Relaxed structures: I4/mcm Fe2B(001) on Pm-3m MgAu(100)

2 cells of Fe2B(001) on 5 of MgAu(100), with [110] along [012]; the film is strained by +1.2% and +1.2% in the plane and −1.4% along its normal. The learned potential PET-MAD placed the film on the substrate, for up to three pairs of terminations. DFT then relaxed up to 6 Å on each side of the interface, with the rest of the substrate held and the rest of the film rigid, and the same atoms of each slab alone.

The interface (20 Au, 24 B, 48 Fe and 20 Mg atoms), relaxed in r2SCAN+rVV10:
112
Lattice="3.2533 6.5066 0 -6.5066 3.2533 0 0 0 38.4" pbc="T T F"
Mg -0.003 0.001 6.812
Mg -3.257 3.254 6.812
Mg -0.003 3.254 6.812
Mg -3.257 6.508 6.812
Mg -0.003 6.508 6.812
Au -1.628 1.627 8.287
Au -4.881 4.881 8.287
Au -1.628 4.881 8.287
Au 1.626 4.881 8.287
Au -1.628 8.134 8.287
Mg -0.001 0.002 9.982
Mg -3.254 3.255 9.982
Mg -0.001 3.255 9.982
Mg -3.254 6.508 9.982
Mg -0.001 6.508 9.982
Au -1.627 1.627 11.584
Au -4.88 4.88 11.584
Au -1.627 4.88 11.584
Au 1.627 4.88 11.584
Au -1.627 8.133 11.584
Mg -3.253 3.252 13.182
Mg -0.009 3.257 13.204
Mg -3.26 6.498 13.203
Mg 0.005 6.513 13.203
Mg -3.245 9.753 13.203
Au -1.609 1.584 14.834
Au -4.9 4.915 14.833
Au -1.591 4.899 14.833
Au 1.626 4.878 14.846
Au -1.665 8.11 14.834
Mg -3.255 3.25 16.213
Mg -0.047 0.025 16.455
Mg 0.044 3.221 16.451
Mg -3.225 6.549 16.454
Mg -0.031 6.456 16.456
Au -1.782 1.686 17.887
Au -1.691 4.721 17.888
Au -4.729 4.814 17.887
Au -1.565 8.283 17.888
Au 1.624 4.873 18.017
B -0.003 1.621 19.29
B -1.63 6.501 19.29
Fe -1.401 3.025 20.122
Fe 1.325 3.081 20.068
Fe -5.112 3.469 20.121
Fe -3.034 5.102 20.121
Fe -0.169 5.173 20.068
Fe 1.923 6.666 20.067
Fe -3.09 7.828 20.068
Fe -0.225 7.897 20.122
B -0.003 1.62 21.105
B -1.63 6.5 21.105
B -3.257 3.247 21.249
B 1.623 4.873 21.297
Fe -1.888 1.875 22.195
Fe 0.262 3.492 22.2
Fe -4.625 4.618 22.195
Fe -1.886 4.615 22.195
Fe 0.242 6.234 22.2
Fe 2.984 6.254 22.199
Fe -3.502 6.766 22.2
Fe -1.375 8.385 22.195
B -3.257 3.246 23.216
B 1.623 4.873 23.217
B -0.003 1.62 23.276
B -1.63 6.5 23.276
Fe -1.361 2.978 24.285
Fe 1.358 2.977 24.29
Fe -5.153 3.515 24.285
Fe -2.989 5.142 24.285
Fe -0.273 5.139 24.29
Fe 1.889 6.769 24.29
Fe -2.987 7.861 24.29
Fe -0.272 7.857 24.285
B -0.004 1.62 25.335
B -3.257 3.246 25.335
B 1.623 4.873 25.335
B -1.63 6.5 25.335
Fe -1.9 1.893 26.377
Fe 0.27 3.516 26.377
Fe -4.614 4.599 26.377
Fe -1.904 4.603 26.377
Fe 0.266 6.226 26.377
Fe 2.976 6.23 26.377
Fe -3.527 6.773 26.377
Fe -1.357 8.396 26.377
B -0.004 1.62 27.419
B -3.257 3.246 27.419
B 1.623 4.873 27.419
B -1.63 6.5 27.419
Fe -1.36 2.973 28.461
Fe 1.35 2.976 28.461
Fe -5.154 3.52 28.461
Fe -2.983 5.143 28.461
Fe -0.274 5.146 28.461
Fe 1.897 6.769 28.461
Fe -2.987 7.853 28.461
Fe -0.277 7.856 28.461
B -0.004 1.62 29.503
B -3.257 3.246 29.503
B 1.623 4.873 29.503
B -1.63 6.5 29.503
Fe -1.9 1.893 30.545
Fe 0.27 3.516 30.545
Fe -4.614 4.599 30.545
Fe -1.904 4.603 30.545
Fe 0.266 6.226 30.545
Fe 2.976 6.23 30.545
Fe -3.527 6.773 30.545
Fe -1.357 8.396 30.545
B -3.257 3.246 31.587
B 1.623 4.873 31.587

The strained slab of I4/mcm Fe2B(001) alone (24 B and 48 Fe atoms), relaxed in r2SCAN+rVV10:
72
Lattice="3.2533 6.5066 0 -6.5066 3.2533 0 0 0 25.6" pbc="T T F"
B -0.004 1.619 6.859
B -1.63 6.5 6.859
Fe -1.383 2.938 7.566
Fe 1.316 2.998 7.566
Fe -5.131 3.554 7.566
Fe -2.949 5.12 7.566
Fe -0.252 5.181 7.566
Fe 1.931 6.747 7.566
Fe -3.009 7.818 7.566
Fe -0.311 7.878 7.566
B -3.257 3.246 8.635
B 1.623 4.872 8.635
B -0.004 1.619 8.674
B -1.63 6.499 8.674
Fe -1.903 1.892 9.658
Fe 0.269 3.519 9.658
Fe -4.611 4.6 9.658
Fe -1.903 4.6 9.658
Fe 0.269 6.226 9.658
Fe 2.977 6.227 9.658
Fe -3.53 6.772 9.658
Fe -1.357 8.399 9.658
B -0.004 1.619 10.699
B -3.257 3.246 10.686
B 1.623 4.873 10.686
B -1.63 6.499 10.699
Fe -1.357 2.975 11.75
Fe 1.352 2.972 11.75
Fe -5.157 3.517 11.75
Fe -2.986 5.146 11.75
Fe -0.277 5.144 11.75
Fe 1.894 6.773 11.75
Fe -2.984 7.855 11.75
Fe -0.275 7.852 11.75
B -0.004 1.619 12.8
B -3.257 3.246 12.8
B 1.623 4.873 12.8
B -1.631 6.499 12.8
Fe -1.901 1.893 13.842
Fe 0.27 3.516 13.842
Fe -4.614 4.599 13.842
Fe -1.904 4.603 13.842
Fe 0.266 6.226 13.842
Fe 2.976 6.229 13.842
Fe -3.527 6.773 13.842
Fe -1.357 8.396 13.842
B -0.004 1.619 14.884
B -3.257 3.246 14.884
B 1.623 4.873 14.884
B -1.631 6.499 14.884
Fe -1.361 2.973 15.926
Fe 1.349 2.976 15.926
Fe -5.154 3.519 15.926
Fe -2.984 5.143 15.926
Fe -0.274 5.146 15.926
Fe 1.896 6.769 15.926
Fe -2.987 7.853 15.926
Fe -0.277 7.856 15.926
B -0.004 1.619 16.968
B -3.257 3.246 16.968
B 1.623 4.873 16.968
B -1.631 6.499 16.968
Fe -1.901 1.893 18.01
Fe 0.27 3.516 18.01
Fe -4.614 4.599 18.01
Fe -1.904 4.603 18.01
Fe 0.266 6.226 18.01
Fe 2.976 6.229 18.01
Fe -3.527 6.773 18.01
Fe -1.357 8.396 18.01
B -3.257 3.246 19.052
B 1.623 4.873 19.052

The interface (20 Au, 24 B, 48 Fe and 20 Mg atoms), relaxed in r2SCAN+rVV10:
112
Lattice="3.2533 6.5066 0 -6.5066 3.2533 0 0 0 38.4" pbc="T T F"
Mg -0.003 0.001 6.848
Mg -3.257 3.254 6.848
Mg -0.003 3.254 6.848
Mg -3.257 6.508 6.848
Mg -0.003 6.508 6.848
Au -1.628 1.627 8.323
Au -4.881 4.881 8.323
Au -1.628 4.881 8.323
Au 1.626 4.881 8.323
Au -1.628 8.134 8.323
Mg -0.001 0.002 10.018
Mg -3.254 3.255 10.018
Mg -0.001 3.255 10.018
Mg -3.254 6.508 10.018
Mg -0.001 6.508 10.018
Au -1.627 1.627 11.621
Au -4.88 4.88 11.621
Au -1.627 4.88 11.621
Au 1.627 4.88 11.621
Au -1.627 8.133 11.621
Mg -6.504 3.253 13.23
Mg -3.254 3.25 13.23
Mg 0 3.254 13.215
Mg -3.253 6.511 13.23
Mg -0.004 6.508 13.231
Au -1.646 1.627 14.846
Au -4.879 4.862 14.845
Au -1.627 4.9 14.846
Au 1.645 4.883 14.846
Au -1.627 8.134 14.883
Mg 0.001 3.255 16.314
Mg -3.282 3.29 16.441
Mg -3.224 6.472 16.439
Mg 0.036 6.537 16.443
Mg 3.218 6.479 16.441
Au -1.635 1.742 17.884
Au 1.638 4.766 17.884
Au -4.992 4.872 17.883
Au -1.514 4.889 17.884
Au -1.628 8.134 18.006
Fe -4.511 3.465 20.024
Fe -1.992 6.298 20.025
Fe 0.211 7.767 20.024
Fe -3.462 8.502 20.026
Fe -0.246 1.37 20.061
Fe -1.882 3.502 20.062
Fe 0.248 5.138 20.06
Fe -4.621 6.261 20.06
B 0.002 3.255 21.146
B -3.252 4.882 21.13
B 1.628 6.508 21.129
B -1.625 8.135 21.194
Fe -1.369 1.896 22.118
Fe -3.533 2.99 22.149
Fe -1.357 4.625 22.118
Fe 1.371 4.613 22.118
Fe -5.147 5.138 22.118
Fe -2.971 6.773 22.149
Fe -0.263 6.789 22.148
Fe -2.987 9.48 22.149
B 0.002 3.255 23.151
B -3.252 4.881 23.177
B 1.628 6.508 23.177
B -1.625 8.134 23.192
Fe -0.27 1.362 24.223
Fe -4.612 3.533 24.238
Fe -1.891 3.526 24.223
Fe 0.273 5.147 24.223
Fe -4.612 6.237 24.223
Fe -1.891 6.23 24.238
Fe 0.28 7.868 24.238
Fe -3.53 8.401 24.238
B 0.002 3.255 25.285
B -3.252 4.881 25.285
B 1.628 6.508 25.285
B -1.625 8.134 25.285
Fe -1.352 1.898 26.327
Fe -3.525 2.985 26.327
Fe -1.355 4.608 26.327
Fe 1.355 4.611 26.327
Fe -5.148 5.155 26.327
Fe -2.978 6.778 26.327
Fe -0.268 6.781 26.327
Fe -2.982 9.488 26.327
B 0.002 3.255 27.369
B -3.252 4.881 27.369
B 1.628 6.508 27.369
B -1.625 8.134 27.369
Fe -0.272 1.358 28.411
Fe -4.605 3.525 28.411
Fe -1.895 3.528 28.411
Fe 0.275 5.151 28.411
Fe -4.608 6.234 28.411
Fe -1.899 6.238 28.411
Fe 0.272 7.861 28.411
Fe -3.522 8.408 28.411
B 0.002 3.255 29.453
B -3.252 4.881 29.453
B 1.628 6.508 29.453
B -1.625 8.134 29.453
Fe -1.352 1.898 30.495
Fe -3.525 2.985 30.495
Fe -1.355 4.608 30.495
Fe 1.355 4.611 30.495
Fe -5.148 5.155 30.495
Fe -2.978 6.778 30.495
Fe -0.268 6.781 30.495
Fe -2.982 9.488 30.495
B 0.002 3.255 31.537
B -3.252 4.881 31.537
B 1.628 6.508 31.537
B -1.625 8.134 31.537

The strained slab of I4/mcm Fe2B(001) alone (24 B and 48 Fe atoms), relaxed in r2SCAN+rVV10:
72
Lattice="3.2533 6.5066 0 -6.5066 3.2533 0 0 0 25.6" pbc="T T F"
Fe -0.314 1.372 7.058
Fe -4.572 3.502 7.058
Fe -1.882 3.561 7.059
Fe 0.308 5.128 7.058
Fe -4.631 6.192 7.058
Fe -1.941 6.252 7.058
Fe 0.249 7.819 7.059
Fe -3.508 8.441 7.059
B -0.003 3.25 8.104
B -3.256 4.877 8.106
B 1.624 6.503 8.106
B -1.63 8.13 8.104
Fe -1.355 1.893 9.137
Fe -3.531 2.981 9.137
Fe -1.36 4.602 9.137
Fe 1.349 4.607 9.137
Fe -5.152 5.152 9.137
Fe -2.982 6.773 9.137
Fe -0.273 6.778 9.137
Fe -2.987 9.482 9.137
B -0.003 3.25 10.187
B -3.256 4.877 10.186
B 1.624 6.503 10.186
B -1.63 8.13 10.187
Fe -0.274 1.352 11.231
Fe -4.612 3.521 11.231
Fe -1.901 3.521 11.231
Fe 0.268 5.148 11.231
Fe -4.612 6.232 11.231
Fe -1.901 6.232 11.231
Fe 0.268 7.859 11.231
Fe -3.528 8.401 11.231
B -0.003 3.25 12.279
B -3.256 4.877 12.279
B 1.624 6.503 12.279
B -1.63 8.13 12.279
Fe -1.356 1.893 13.321
Fe -3.53 2.98 13.321
Fe -1.36 4.603 13.321
Fe 1.35 4.607 13.321
Fe -5.153 5.15 13.321
Fe -2.983 6.773 13.321
Fe -0.273 6.777 13.321
Fe -2.986 9.483 13.321
B -0.003 3.25 14.363
B -3.256 4.877 14.363
B 1.624 6.503 14.363
B -1.63 8.13 14.363
Fe -0.277 1.353 15.405
Fe -4.61 3.52 15.405
Fe -1.9 3.523 15.405
Fe 0.27 5.146 15.405
Fe -4.613 6.23 15.405
Fe -1.903 6.233 15.405
Fe 0.267 7.856 15.405
Fe -3.526 8.403 15.405
B -0.003 3.25 16.447
B -3.256 4.877 16.447
B 1.624 6.503 16.447
B -1.63 8.13 16.447
Fe -1.356 1.893 17.489
Fe -3.53 2.98 17.489
Fe -1.36 4.603 17.489
Fe 1.35 4.607 17.489
Fe -5.153 5.15 17.489
Fe -2.983 6.773 17.489
Fe -0.273 6.777 17.489
Fe -2.986 9.483 17.489
B -0.003 3.25 18.531
B -3.256 4.877 18.531
B 1.624 6.503 18.531
B -1.63 8.13 18.531

The interface (20 Au, 24 B, 48 Fe and 20 Mg atoms), relaxed in r2SCAN+rVV10:
112
Lattice="3.2533 6.5066 0 -6.5066 3.2533 0 0 0 38.4" pbc="T T F"
Mg -0.003 0.001 7.141
Mg -3.257 3.254 7.141
Mg -0.003 3.254 7.141
Mg -3.257 6.508 7.141
Mg -0.003 6.508 7.141
Au -1.628 1.627 8.616
Au -4.881 4.881 8.616
Au -1.628 4.881 8.616
Au 1.626 4.881 8.616
Au -1.628 8.134 8.616
Mg -0.001 0.002 10.311
Mg -3.254 3.255 10.311
Mg -0.001 3.255 10.311
Mg -3.254 6.508 10.311
Mg -0.001 6.508 10.311
Au -1.627 1.627 11.913
Au -4.88 4.88 11.913
Au -1.627 4.88 11.913
Au 1.627 4.88 11.913
Au -1.627 8.133 11.913
Mg -0.004 0.005 13.562
Mg -3.258 3.257 13.562
Mg -0.006 3.258 13.557
Mg -3.26 6.505 13.556
Mg 0.002 6.507 13.559
Au -1.649 1.635 15.219
Au -4.9 4.869 15.218
Au -1.639 4.911 15.211
Au 1.651 4.873 15.211
Au -1.632 8.132 15.212
Mg -0.02 3.269 16.72
Mg -3.258 3.343 16.823
Mg -3.285 6.447 16.835
Mg 0.07 6.485 16.807
Mg 3.177 6.515 16.843
Au -1.609 8.12 18.073
Au -1.628 1.75 18.406
Au 1.567 4.784 18.422
Au -5.02 4.929 18.411
Au -1.538 4.869 18.422
B -0.051 3.288 19.893
B -3.296 4.911 19.895
B 1.582 6.535 19.896
B -1.683 8.172 20.121
Fe -0.29 1.386 20.726
Fe -4.629 3.55 20.729
Fe -1.952 3.525 20.731
Fe 0.195 5.189 20.729
Fe -4.655 6.294 20.724
Fe -1.976 6.28 20.723
Fe 0.21 7.864 20.719
Fe -3.565 8.464 20.733
B -0.049 3.288 21.819
B -3.302 4.915 21.796
B 1.577 6.543 21.796
B -1.676 8.168 21.887
Fe -1.405 1.932 22.821
Fe -3.565 3.034 22.829
Fe -1.405 4.644 22.822
Fe 1.305 4.645 22.823
Fe -5.199 5.187 22.822
Fe -3.04 6.796 22.828
Fe -0.304 6.806 22.827
Fe -3.048 9.534 22.83
B -0.05 3.288 23.878
B -3.303 4.915 23.889
B 1.576 6.542 23.889
B -1.677 8.168 23.858
Fe -0.324 1.392 24.912
Fe -4.657 3.558 24.912
Fe -1.947 3.562 24.912
Fe 0.223 5.185 24.912
Fe -4.66 6.268 24.912
Fe -1.95 6.272 24.912
Fe 0.22 7.895 24.912
Fe -3.573 8.442 24.912
B -0.05 3.289 25.954
B -3.303 4.915 25.954
B 1.577 6.542 25.954
B -1.677 8.168 25.954
Fe -1.403 1.932 26.996
Fe -3.577 3.019 26.996
Fe -1.407 4.642 26.996
Fe 1.303 4.645 26.996
Fe -5.2 5.189 26.996
Fe -3.03 6.812 26.996
Fe -0.32 6.815 26.996
Fe -3.033 9.522 26.996
B -0.05 3.289 28.038
B -3.303 4.915 28.038
B 1.577 6.542 28.038
B -1.677 8.168 28.038
Fe -0.324 1.392 29.08
Fe -4.657 3.558 29.08
Fe -1.947 3.562 29.08
Fe 0.223 5.185 29.08
Fe -4.66 6.268 29.08
Fe -1.95 6.272 29.08
Fe 0.22 7.895 29.08
Fe -3.573 8.442 29.08
B -0.05 3.289 30.122
B -3.303 4.915 30.122
B 1.577 6.542 30.122
B -1.677 8.168 30.122
Fe -1.403 1.932 31.164
Fe -3.577 3.019 31.164
Fe -1.407 4.642 31.164
Fe 1.303 4.645 31.164
Fe -5.2 5.189 31.164
Fe -3.03 6.812 31.164
Fe -0.32 6.815 31.164
Fe -3.033 9.522 31.164

The strained slab of I4/mcm Fe2B(001) alone (24 B and 48 Fe atoms), relaxed in r2SCAN+rVV10:
72
Lattice="3.2533 6.5066 0 -6.5066 3.2533 0 0 0 25.6" pbc="T T F"
B -0.056 3.291 7.395
B -3.309 4.918 7.395
B 1.571 6.545 7.395
B -1.683 8.171 7.395
Fe -0.344 1.402 8.056
Fe -4.649 3.554 8.056
Fe -1.946 3.579 8.056
Fe 0.231 5.181 8.056
Fe -4.673 6.257 8.056
Fe -1.97 6.282 8.056
Fe 0.207 7.884 8.056
Fe -3.572 8.459 8.056
B -0.056 3.291 9.228
B -3.31 4.918 9.228
B 1.57 6.545 9.228
B -1.683 8.171 9.228
Fe -1.41 1.935 10.191
Fe -3.582 3.021 10.191
Fe -1.413 4.645 10.191
Fe 1.298 4.647 10.191
Fe -5.207 5.191 10.191
Fe -3.037 6.815 10.191
Fe -0.327 6.817 10.191
Fe -3.039 9.525 10.191
B -0.056 3.291 11.23
B -3.31 4.918 11.23
B 1.57 6.545 11.23
B -1.683 8.171 11.23
Fe -0.33 1.395 12.279
Fe -4.663 3.561 12.279
Fe -1.953 3.565 12.279
Fe 0.217 5.188 12.279
Fe -4.666 6.271 12.279
Fe -1.956 6.274 12.279
Fe 0.214 7.898 12.279
Fe -3.58 8.444 12.279
B -0.056 3.291 13.321
B -3.31 4.918 13.321
B 1.57 6.544 13.321
B -1.683 8.171 13.321
Fe -1.41 1.934 14.363
Fe -3.583 3.021 14.363
Fe -1.413 4.644 14.363
Fe 1.297 4.648 14.363
Fe -5.206 5.191 14.363
Fe -3.036 6.814 14.363
Fe -0.326 6.818 14.363
Fe -3.04 9.524 14.363
B -0.056 3.291 15.405
B -3.31 4.918 15.405
B 1.57 6.544 15.405
B -1.683 8.171 15.405
Fe -0.33 1.395 16.447
Fe -4.663 3.561 16.447
Fe -1.953 3.565 16.447
Fe 0.217 5.188 16.447
Fe -4.666 6.271 16.447
Fe -1.956 6.274 16.447
Fe 0.214 7.898 16.447
Fe -3.58 8.444 16.447
B -0.056 3.291 17.489
B -3.31 4.918 17.489
B 1.57 6.544 17.489
B -1.683 8.171 17.489
Fe -1.41 1.934 18.531
Fe -3.583 3.021 18.531
Fe -1.413 4.644 18.531
Fe 1.297 4.648 18.531
Fe -5.206 5.191 18.531
Fe -3.036 6.814 18.531
Fe -0.326 6.818 18.531
Fe -3.04 9.524 18.531
